Relaxed crystal structures

TlIn5S6 (P21/m), relaxed in r2SCAN:
{"group": "P2_1/m", "cell": {"a": 8.85, "b": 3.945, "c": 17.741, "beta": 94.97}, "sites": [["Tl", "2e", 0.1246, 0.25, 0.2145], ["In", "2e", 0.1943, 0.25, 0.0034], ["In", "2e", 0.3871, 0.25, 0.8863], ["In", "2e", 0.4647, 0.25, 0.3829], ["In", "2e", 0.7327, 0.25, 0.315], ["In", "2e", 0.8433, 0.25, 0.5446], ["S", "2e", 0.1969, 0.25, 0.765], ["S", "2e", 0.3363, 0.25, 0.5047], ["S", "2e", 0.4458, 0.25, 0.13], ["S", "2e", 0.7036, 0.25, 0.6678], ["S", "2e", 0.9047, 0.25, 0.9264], ["S", "2e", 0.9655, 0.25, 0.4132]]}

In6TeO12 (R-3), relaxed in r2SCAN:
{"group": "R-3", "cell": {"a": 9.479, "c": 9.016}, "sites": [["In", "18f", 0.0361, 0.2507, 0.6447], ["Te", "3a", 0, 0, 0], ["O", "18f", 0.0221, 0.2207, 0.3962], ["O", "18f", 0.0272, 0.1839, 0.8842]]}

In5Se5Br (Pmn21), relaxed in r2SCAN:
{"group": "Pmn2_1", "cell": {"a": 4.119, "b": 9.412, "c": 15.632}, "sites": [["In", "2a", 0, 0.0266, 0], ["In", "2a", 0, 0.3123, 0.047], ["In", "2a", 0, 0.3877, 0.6486], ["In", "2a", 0, 0.6474, 0.8468], ["In", "2a", 0, 0.8962, 0.2703], ["Se", "2a", 0, 0.0691, 0.407], ["Se", "2a", 0, 0.2745, 0.8112], ["Se", "2a", 0, 0.4324, 0.2014], ["Se", "2a", 0, 0.5277, 0.4949], ["Se", "2a", 0, 0.8015, 0.1063], ["Br", "2a", 0, 0.9055, 0.7066]]}
